Relaxed structures from a DFT study of one added water molecule (whole or as two hydroxyls) in amorphous In-Ga oxide (In:Ga = 1:1)

They can include metastable forms and reference structures, such as a clean host or a free molecule. Learned potentials proposed many of the starting structures, and made any amorphous part.

A periodic cell (Ga36H2In36O109), relaxed in r2SCAN:
183
Lattice="13.1634 0 0 0 13.1634 0 0 0 13.1634" pbc="T T T"
O 11.742 10.606 0.266
O 11.801 3.168 0.427
O 7.942 4.978 0.403
In 0.733 10.163 0.439
Ga 8.53 12.18 0.486
Ga 2.098 0.463 0.636
H 8.599 4.25 0.608
O 2.607 9.244 0.728
O 6.679 12.571 0.777
O 10.439 5.562 0.886
O 10.349 8.2 0.919
O 10.188 0.074 1.066
O 1.438 12.043 1.128
O 3.863 0.737 1.199
O 1.165 1.924 1.282
O 6.119 2.638 1.295
O 9.255 2.965 1.33
Ga 5.24 5.389 1.698
In 2.635 7.372 1.716
Ga 5.893 8.525 1.681
In 4.821 11.984 1.684
O 7.576 7.67 1.844
Ga 4.398 2.374 1.862
O 3.821 4.173 1.861
O 9.117 11.095 1.863
Ga 10.832 3.817 1.962
O 4.704 7.145 2.005
Ga 11.115 6.769 2.177
In 11.262 11.464 2.244
In 9.007 9.191 2.472
O 5.625 10.161 2.51
Ga 9.77 0.967 2.611
O 1.709 5.708 2.589
O 0.204 10.191 2.578
In 7.613 3.274 2.798
O 8.008 1.191 2.903
O 6.593 5.165 2.893
O 12.728 12.753 2.901
O 11.742 5.093 2.987
In 0.09 1.591 3.08
O 11.109 2.226 3.096
O 3.162 11.489 3.087
Ga 1.209 11.829 3.054
O 12.594 7.471 3.227
Ga 2.572 4.126 3.253
Ga 7.999 6.327 3.394
O 9.722 7.349 3.383
O 3.817 2.26 3.596
Ga 0.195 5.688 3.606
O 2.346 8.379 3.585
O 0.909 3.454 3.749
O 9.07 4.739 3.716
O 10.628 10.064 3.838
O 5.475 12.637 3.838
Ga 0.554 8.932 3.897
O 10.232 12.915 3.995
O 7.66 9.538 4.103
Ga 3.173 9.971 4.119
O 1.685 0.24 4.245
Ga 6.244 10.819 4.234
O 6.517 2.766 4.586
In 3.714 0.305 4.653
In 7.138 0.665 4.711
O 3.494 4.604 4.775
O 1.502 10.471 4.891
In 10.911 8.273 4.984
Ga 4.779 3.28 5.083
O 7.49 7.032 5.093
O 4.707 9.947 5.148
In 10.79 1.43 5.247
O 12.783 1.524 5.223
In 9.544 11.367 5.24
O 7.519 11.826 5.26
Ga 9.888 4.921 5.417
O 0.69 5.561 5.399
O 12.88 8.611 5.643
O 8.87 1.81 5.68
Ga 7.957 8.725 5.712
In 0.286 3.471 5.846
O 10.933 6.406 5.913
Ga 1.025 0.403 6.043
O 4.433 1.738 6.049
O 11.141 3.603 5.967
O 4.737 6.939 6.055
In 2.932 5.841 6.344
O 9.582 9.398 6.299
Ga 6.661 5.996 6.405
O 5.632 4.405 6.495
O 8.363 4.935 6.477
Ga 4.904 8.664 6.527
O 12.983 12.322 6.602
In 7.385 3.134 6.743
In 0.376 10.331 6.692
O 6.963 0.978 6.844
O 2.813 12.808 6.794
O 1.428 2.039 6.896
O 6.689 9.102 6.945
O 10.093 12.834 6.898
In 12.759 6.551 7.01
Ga 8.823 0.889 7.526
O 1.579 6.97 7.512
In 3.3 1.709 7.748
O 3.087 4.237 7.805
O 13.063 4.413 7.839
O 5.518 11.653 8.015
In 11.165 3.478 8.126
O 4.216 9.337 8.071
O 9.229 2.62 8.19
O 6.526 6.372 8.219
O 11.926 10.355 8.214
In 3.348 11.239 8.166
Ga 6.216 0.128 8.27
In 11.759 12.591 8.28
O 1.491 10.245 8.418
Ga 6.615 10.231 8.436
In 4.983 4.962 8.616
O 11.745 1.564 8.723
O 6.753 3.458 8.841
O 12.146 7.512 8.782
O 3.853 6.816 8.911
O 4.99 1.255 8.975
In 10.073 9.789 8.967
O 8.268 10.768 8.973
O 7.842 0.47 9.128
O 9.302 7.853 9.108
In 1.378 3.761 9.213
Ga 2.06 6.823 9.27
O 10.409 4.995 9.363
O 2.426 2.02 9.619
Ga 10.703 6.797 9.667
Ga 4.508 8.328 9.778
O 6.3 9.014 9.82
In 0.062 9.382 9.751
O 0.199 12.949 9.756
In 8.635 3.728 9.902
In 7.458 7.19 9.896
O 10.484 11.971 9.919
O 3.268 12.222 10.04
Ga 5.771 2.475 10.125
Ga 12.568 1.373 10.377
O 4.63 3.917 10.433
O 1.951 5.357 10.396
O 1.192 7.843 10.53
In 8.461 12.312 10.55
O 0.045 3.015 10.831
O 3.623 9.487 10.843
Ga 1.584 12.314 10.767
O 7.796 5.386 10.881
O 11.36 9.51 10.896
O 6.305 11.706 10.887
O 5.142 6.899 11.042
Ga 3.137 1.908 11.294
Ga 4.653 12.351 11.291
O 9.984 3.288 11.448
O 6.994 2.814 11.536
O 0.624 10.886 11.469
O 4.859 1.096 11.589
O 10.734 6.85 11.579
In 11.674 11.661 11.619
O 11.732 0.6 11.836
In 3.613 5.192 11.8
O 7.93 8.026 11.82
In 6.966 9.861 11.768
H 5.421 7.265 11.895
O 1.98 0.561 11.958
In 11.239 4.801 12.108
Ga 0.919 6.863 12.109
Ga 6.785 4.556 12.175
O 8.709 10.975 12.199
O 8.495 0.528 12.283
O 2.733 3.295 12.415
O 0.027 5.309 12.524
Ga 11.381 8.647 12.565
Ga 3.821 9.677 12.605
In 10.246 1.734 12.818
In 0.681 3.316 12.899
O 2.543 6.579 12.93
O 4.077 11.526 12.853
In 6.609 1.26 12.983
O 5.334 5.191 13.037
O 13.119 8.194 13.031
In 8.909 6.827 13.111
O 5.541 9.053 13.095

A periodic cell (Ga36H2In36O109), relaxed in HSE06:
183
Lattice="13.1634 0 0 0 13.1634 0 0 0 13.1634" pbc="T T T"
In 8.832 6.882 0.029
O 7.921 5.002 0.316
O 11.779 10.683 0.301
O 11.764 3.191 0.414
In 0.711 10.156 0.45
Ga 8.504 12.198 0.492
Ga 2.075 0.476 0.631
H 8.556 4.282 0.58
O 2.579 9.22 0.677
O 6.666 12.617 0.802
O 10.389 5.605 0.888
O 10.353 8.219 0.897
O 10.157 0.114 1.061
O 1.462 12.035 1.11
O 3.83 0.753 1.222
O 1.107 1.92 1.245
O 6.117 2.621 1.327
O 9.23 3.009 1.337
Ga 5.253 5.387 1.687
In 2.649 7.377 1.711
Ga 5.893 8.546 1.665
In 4.804 12.007 1.681
O 7.59 7.71 1.811
Ga 4.402 2.371 1.901
O 3.84 4.173 1.915
O 9.127 11.119 1.856
Ga 10.814 3.831 1.96
O 4.719 7.149 1.978
Ga 11.112 6.795 2.166
In 11.268 11.496 2.236
In 9.014 9.227 2.479
O 5.619 10.186 2.478
Ga 9.775 0.974 2.618
O 1.716 5.737 2.627
O 0.237 10.21 2.603
In 7.614 3.278 2.815
O 6.642 5.184 2.849
O 8.029 1.218 2.945
O 11.764 5.116 2.925
O 12.749 12.776 2.865
Ga 1.226 11.844 3.02
In 0.091 1.603 3.076
O 11.11 2.245 3.088
O 3.16 11.48 3.085
O 12.584 7.497 3.231
Ga 2.572 4.168 3.282
Ga 8.027 6.328 3.418
O 9.718 7.374 3.366
O 3.843 2.243 3.632
Ga 0.18 5.726 3.608
O 2.352 8.395 3.557
O 9.085 4.748 3.744
O 0.938 3.427 3.753
O 10.63 10.085 3.815
Ga 0.572 8.949 3.917
O 5.461 12.641 3.861
O 10.267 12.939 4.001
O 7.609 9.498 4.062
Ga 3.175 9.973 4.126
Ga 6.241 10.821 4.204
O 1.694 0.212 4.263
O 6.522 2.768 4.606
In 3.714 0.315 4.674
In 7.136 0.661 4.718
O 3.486 4.592 4.815
O 1.534 10.426 4.947
In 10.915 8.288 4.971
Ga 4.775 3.266 5.112
O 7.517 7.022 5.109
O 4.724 9.935 5.126
In 10.794 1.478 5.226
O 12.783 1.524 5.221
In 9.578 11.391 5.239
O 7.556 11.818 5.185
Ga 9.889 4.932 5.449
O 0.647 5.537 5.39
O 12.867 8.628 5.641
O 8.884 1.79 5.704
Ga 7.95 8.74 5.683
In 0.314 3.458 5.843
O 10.936 6.422 5.903
Ga 1.019 0.389 6.045
O 11.143 3.609 5.977
O 4.431 1.727 6.078
O 4.76 6.95 6.056
O 9.576 9.411 6.227
In 2.989 5.839 6.388
Ga 6.672 5.99 6.415
O 5.641 4.407 6.503
O 8.36 4.917 6.491
Ga 4.924 8.675 6.52
O 12.996 12.306 6.63
In 7.384 3.12 6.746
In 0.382 10.317 6.714
O 6.975 0.961 6.841
O 2.824 12.79 6.825
O 1.452 2.02 6.879
O 6.705 9.114 6.939
O 10.094 12.798 6.916
In 12.765 6.526 6.999
Ga 8.841 0.878 7.524
O 1.583 6.93 7.499
In 3.299 1.641 7.765
O 3.111 4.253 7.828
O 13.076 4.372 7.835
O 5.536 11.638 8.028
In 11.176 3.452 8.126
O 4.225 9.336 8.061
O 9.238 2.605 8.198
O 6.533 6.375 8.222
O 11.93 10.34 8.248
In 3.358 11.22 8.185
Ga 6.233 0.114 8.271
In 11.754 12.569 8.292
O 1.498 10.23 8.427
Ga 6.625 10.215 8.45
In 5.006 4.965 8.632
O 11.733 1.537 8.722
O 6.755 3.429 8.826
O 12.186 7.473 8.774
O 3.851 6.817 8.897
O 5.008 1.23 8.987
O 8.27 10.717 9.043
O 7.867 0.422 9.109
O 9.35 7.862 9.105
In 10.1 9.807 9.071
In 1.399 3.757 9.208
O 10.394 4.986 9.31
Ga 2.059 6.809 9.261
O 2.466 2.039 9.618
Ga 10.732 6.769 9.63
Ga 4.501 8.316 9.781
O 6.298 8.975 9.814
In 0.087 9.384 9.77
O 0.188 12.939 9.768
In 8.636 3.737 9.879
In 7.513 7.203 9.861
O 10.488 11.948 9.957
O 3.262 12.217 10.043
Ga 5.767 2.474 10.117
Ga 12.554 1.36 10.373
O 1.955 5.35 10.388
O 4.678 3.949 10.452
O 1.197 7.829 10.528
In 8.454 12.306 10.569
O 0.075 2.978 10.808
O 7.722 5.373 10.792
O 3.641 9.506 10.831
Ga 1.58 12.307 10.768
O 11.382 9.508 10.916
O 6.294 11.692 10.886
O 5.041 6.903 11.084
Ga 3.127 1.899 11.308
Ga 4.652 12.352 11.291
O 9.966 3.317 11.444
O 6.978 2.808 11.53
O 10.746 6.847 11.546
O 0.622 10.882 11.466
O 4.846 1.092 11.601
In 11.692 11.671 11.65
In 6.956 9.845 11.746
O 11.697 0.612 11.827
In 3.592 5.188 11.805
O 7.947 8.022 11.795
H 5.333 7.284 11.921
O 1.979 0.55 11.954
Ga 6.741 4.568 12.11
Ga 0.911 6.848 12.107
In 11.183 4.828 12.155
O 8.659 10.982 12.217
O 8.476 0.536 12.281
O 2.705 3.297 12.401
O 13.155 5.297 12.479
Ga 11.368 8.526 12.501
Ga 3.816 9.691 12.593
In 10.219 1.754 12.806
In 0.647 3.317 12.865
O 4.09 11.529 12.857
In 6.598 1.283 12.984
O 5.309 5.151 13.036
O 2.501 6.529 12.964
O 13.104 8.183 13.017
O 5.536 9.054 13.077

A periodic cell (Ga36H2In36O109), relaxed in r2SCAN:
183
Lattice="13.1634 0 0 0 13.1634 0 0 0 13.1634" pbc="T T T"
In 8.659 6.777 0.11
O 11.713 3.153 0.41
O 11.754 10.696 0.357
In 0.668 10.117 0.464
Ga 8.534 12.212 0.495
Ga 2.077 0.431 0.608
O 7.412 5.188 0.696
O 2.585 9.195 0.688
O 6.671 12.562 0.756
O 10.257 5.525 0.87
O 10.324 8.141 0.893
O 10.147 0.092 1.058
O 1.457 12 1.112
O 3.839 0.759 1.182
O 1.088 1.86 1.247
O 6.091 2.692 1.191
O 9.248 2.821 1.394
Ga 5.474 5.396 1.516
In 2.71 7.315 1.661
Ga 5.912 8.587 1.697
In 4.819 12.021 1.7
Ga 4.363 2.438 1.763
O 3.901 4.26 1.776
O 4.792 7.133 1.794
O 7.572 7.734 1.897
O 9.059 11.103 1.872
Ga 10.75 3.823 1.952
Ga 11.077 6.767 2.139
In 11.202 11.57 2.25
Ga 9.685 1.105 2.534
O 1.728 5.707 2.549
In 9.048 9.205 2.487
O 5.585 10.181 2.544
O 0.285 10.162 2.62
In 7.568 3.342 2.716
O 7.91 1.213 2.874
O 11.771 5.114 2.852
O 12.745 12.748 2.924
Ga 1.218 11.819 3.019
In 0.091 1.597 3.079
O 11.126 2.254 3.103
O 6.488 5.2 3.087
O 3.163 11.496 3.098
Ga 2.635 4.149 3.192
O 12.591 7.471 3.238
O 9.714 7.348 3.391
O 3.811 2.334 3.516
Ga 7.966 6.315 3.468
Ga 0.206 5.686 3.555
O 2.429 8.342 3.55
O 0.94 3.477 3.718
O 9.085 4.745 3.708
O 10.642 10.088 3.828
O 5.47 12.654 3.828
Ga 0.628 8.886 3.909
O 10.172 12.957 3.915
O 7.671 9.557 4.118
Ga 3.212 9.958 4.104
O 1.689 0.246 4.242
Ga 6.257 10.837 4.251
In 3.711 0.37 4.583
O 6.539 2.799 4.576
In 7.13 0.692 4.695
O 3.534 4.653 4.72
Ga 4.82 3.345 5.04
In 10.947 8.278 4.962
O 1.579 10.377 4.956
In 10.787 1.434 5.178
O 12.787 1.521 5.222
O 7.497 7.053 5.162
O 4.736 9.944 5.16
In 9.545 11.393 5.204
O 7.514 11.85 5.275
Ga 9.893 4.935 5.419
O 0.721 5.582 5.365
O 8.874 1.794 5.677
O 12.916 8.57 5.662
Ga 7.985 8.751 5.73
In 0.279 3.479 5.803
O 11.131 3.594 5.925
O 10.961 6.404 5.893
Ga 1.028 0.406 6.04
O 4.404 1.796 5.98
O 4.743 6.924 6.204
In 2.91 5.826 6.287
O 9.614 9.416 6.293
O 5.649 4.42 6.518
O 8.377 4.942 6.498
Ga 6.693 6.01 6.491
Ga 4.928 8.678 6.531
O 13.009 12.292 6.574
In 7.386 3.138 6.741
In 0.411 10.299 6.709
O 6.933 0.998 6.82
O 2.83 12.827 6.794
O 1.424 2.062 6.896
O 10.098 12.808 6.864
In 12.815 6.576 6.977
O 6.707 9.11 6.969
Ga 8.832 0.882 7.476
O 1.664 6.954 7.561
In 3.32 1.682 7.705
O 3.072 4.279 7.782
O 13.03 4.407 7.78
O 5.525 11.622 8.024
In 11.134 3.45 8.083
O 4.163 9.293 8.071
In 3.348 11.246 8.146
Ga 6.221 0.111 8.241
O 9.19 2.614 8.176
O 11.953 10.324 8.212
In 11.769 12.556 8.243
O 6.537 6.359 8.327
Ga 6.662 10.235 8.455
O 1.502 10.26 8.458
In 4.953 4.954 8.615
O 11.719 1.534 8.678
O 12.173 7.509 8.737
O 4.998 1.24 8.943
O 6.73 3.485 8.873
In 10.103 9.764 8.961
O 8.295 10.731 9.047
O 7.86 0.43 9.063
In 1.322 3.659 9.108
O 9.322 7.827 9.072
O 10.355 4.983 9.275
Ga 2.06 6.75 9.334
O 3.901 6.739 9.397
O 2.4 1.949 9.557
Ga 10.735 6.756 9.584
O 0.207 12.923 9.7
Ga 4.506 8.428 9.76
O 6.314 9.015 9.829
In 0.068 9.363 9.776
In 8.607 3.765 9.89
O 10.515 11.95 9.894
In 7.533 7.2 9.987
O 3.264 12.195 10.035
Ga 5.72 2.476 10.12
Ga 12.528 1.306 10.34
O 4.485 3.837 10.365
O 1.792 5.235 10.355
In 8.518 12.364 10.529
O 1.162 7.794 10.555
Ga 1.549 12.232 10.729
O 0.026 2.937 10.784
O 3.654 9.527 10.884
O 11.33 9.482 10.907
O 6.339 11.725 10.888
O 7.868 5.399 11.056
Ga 3.08 1.779 11.23
Ga 4.659 12.312 11.275
O 9.965 3.281 11.401
O 5.544 7.211 11.41
O 6.96 2.8 11.52
O 10.827 6.799 11.48
O 0.58 10.831 11.456
O 4.834 1.063 11.555
In 7.095 9.928 11.745
In 11.596 11.601 11.67
O 11.686 0.564 11.809
In 3.33 4.926 11.801
O 8.164 8.145 11.836
O 1.936 0.465 11.93
H 5.342 6.383 11.958
In 11.151 4.808 12.145
Ga 0.844 6.825 12.137
H 5.642 7.898 12.124
O 8.817 11.056 12.187
O 8.467 0.556 12.255
Ga 6.818 4.472 12.287
O 2.637 3.082 12.45
Ga 11.289 8.43 12.456
O 13.142 5.249 12.557
Ga 3.83 9.724 12.644
In 10.213 1.732 12.776
O 5.161 5.158 12.761
In 0.556 3.211 12.858
O 2.506 6.516 12.868
O 4.079 11.557 12.872
In 6.576 1.235 12.953
O 13.04 8.156 13.034
O 5.625 9.171 13.095

A periodic cell (Ga36H2In36O109), relaxed in HSE06:
183
Lattice="13.1634 0 0 0 13.1634 0 0 0 13.1634" pbc="T T T"
In 8.636 6.823 0.14
O 11.69 3.166 0.396
O 11.792 10.767 0.38
In 0.665 10.113 0.481
Ga 8.507 12.226 0.501
Ga 2.065 0.447 0.603
O 7.384 5.239 0.633
O 2.57 9.175 0.654
O 6.66 12.616 0.78
O 10.233 5.551 0.871
O 10.331 8.152 0.88
O 10.117 0.12 1.054
O 1.484 11.998 1.095
O 3.816 0.773 1.206
O 1.045 1.859 1.217
O 6.101 2.683 1.224
O 9.242 2.841 1.418
Ga 5.486 5.398 1.495
In 2.722 7.315 1.658
Ga 5.911 8.599 1.688
In 4.809 12.039 1.699
Ga 4.381 2.434 1.801
O 3.917 4.252 1.808
O 4.801 7.136 1.786
Ga 10.749 3.837 1.948
O 7.58 7.768 1.887
O 9.069 11.116 1.861
Ga 11.073 6.785 2.134
In 11.192 11.609 2.25
Ga 9.688 1.126 2.533
In 9.046 9.232 2.496
O 5.583 10.204 2.515
O 1.739 5.725 2.578
O 0.321 10.176 2.64
In 7.568 3.337 2.752
O 11.791 5.133 2.809
O 7.931 1.24 2.923
O 12.763 12.768 2.887
O 6.53 5.203 3.049
Ga 1.231 11.834 2.987
In 0.094 1.606 3.073
O 11.138 2.271 3.095
O 3.16 11.491 3.103
Ga 2.642 4.17 3.21
O 12.589 7.49 3.239
O 9.714 7.369 3.38
O 3.832 2.323 3.547
Ga 7.985 6.317 3.48
O 2.433 8.353 3.526
Ga 0.201 5.72 3.555
O 0.969 3.45 3.723
O 9.099 4.756 3.728
O 10.641 10.109 3.809
O 5.458 12.661 3.842
Ga 0.642 8.899 3.929
O 10.2 12.979 3.915
O 7.628 9.529 4.089
Ga 3.21 9.957 4.111
Ga 6.253 10.839 4.226
O 1.694 0.219 4.259
In 3.708 0.378 4.582
O 6.533 2.795 4.609
In 7.126 0.686 4.71
O 3.528 4.637 4.753
In 10.944 8.293 4.954
O 1.607 10.32 5.015
Ga 4.807 3.325 5.08
O 4.748 9.932 5.138
In 10.788 1.478 5.152
O 12.783 1.519 5.22
O 7.511 7.042 5.171
In 9.569 11.412 5.202
O 7.54 11.844 5.215
Ga 9.896 4.943 5.439
O 0.701 5.566 5.358
O 8.888 1.773 5.697
O 12.896 8.583 5.662
Ga 7.973 8.759 5.704
In 0.312 3.462 5.799
O 11.134 3.598 5.929
O 10.963 6.416 5.881
Ga 1.013 0.387 6.038
O 4.388 1.77 6.007
O 4.742 6.934 6.197
O 9.602 9.422 6.226
In 2.922 5.842 6.296
O 5.653 4.416 6.532
O 8.372 4.922 6.5
Ga 6.702 5.997 6.494
Ga 4.94 8.684 6.522
O 13.014 12.271 6.601
In 0.41 10.282 6.733
O 6.945 0.983 6.827
In 7.388 3.123 6.752
O 2.825 12.786 6.827
O 1.448 2.034 6.876
O 10.094 12.77 6.883
In 12.811 6.562 6.965
O 6.715 9.12 6.963
Ga 8.85 0.869 7.477
O 1.65 6.948 7.549
In 3.311 1.578 7.722
O 3.065 4.334 7.79
O 13.045 4.367 7.768
O 5.541 11.613 8.037
In 11.149 3.423 8.074
O 4.167 9.293 8.058
O 9.202 2.599 8.181
O 11.947 10.307 8.248
In 3.351 11.221 8.165
Ga 6.24 0.1 8.252
O 6.535 6.359 8.32
In 11.758 12.531 8.255
O 1.5 10.243 8.472
Ga 6.679 10.228 8.458
In 4.949 4.967 8.61
O 11.707 1.507 8.675
O 12.187 7.474 8.729
O 6.742 3.47 8.864
O 5.015 1.225 8.954
O 7.886 0.388 9.053
In 1.351 3.666 9.097
O 9.343 7.832 9.087
In 10.12 9.77 9.066
O 8.3 10.696 9.1
O 10.356 4.964 9.232
Ga 2.056 6.744 9.321
O 3.893 6.754 9.378
O 2.426 1.965 9.551
Ga 10.743 6.729 9.557
O 0.191 12.909 9.719
Ga 4.503 8.431 9.751
O 6.311 8.999 9.818
In 0.08 9.357 9.791
In 8.618 3.768 9.865
O 10.519 11.933 9.935
In 7.543 7.204 9.965
O 3.261 12.189 10.037
Ga 5.715 2.492 10.108
Ga 12.519 1.301 10.333
O 1.8 5.234 10.347
O 4.498 3.862 10.354
O 1.154 7.777 10.55
In 8.514 12.357 10.55
Ga 1.55 12.226 10.73
O 0.047 2.916 10.76
O 3.664 9.528 10.881
O 11.348 9.481 10.935
O 6.328 11.717 10.891
O 7.835 5.39 10.98
Ga 3.074 1.773 11.232
Ga 4.658 12.317 11.28
O 9.94 3.306 11.41
O 5.524 7.212 11.414
O 6.928 2.813 11.525
O 10.833 6.781 11.453
O 0.583 10.829 11.459
O 4.82 1.062 11.565
In 7.078 9.915 11.728
In 11.638 11.623 11.686
O 11.665 0.583 11.802
In 3.315 4.915 11.799
O 8.149 8.134 11.822
O 1.94 0.457 11.926
H 5.309 6.394 11.954
Ga 0.839 6.816 12.137
H 5.625 7.897 12.121
Ga 6.795 4.51 12.234
In 11.12 4.82 12.17
O 8.76 11.059 12.206
O 8.452 0.569 12.25
O 2.608 3.084 12.429
Ga 11.292 8.38 12.436
O 13.121 5.239 12.524
Ga 3.829 9.73 12.639
In 10.192 1.745 12.767
In 0.53 3.21 12.829
O 5.133 5.149 12.753
In 6.569 1.264 12.95
O 2.481 6.482 12.888
O 4.093 11.556 12.876
O 13.036 8.153 13.028
O 5.62 9.169 13.084
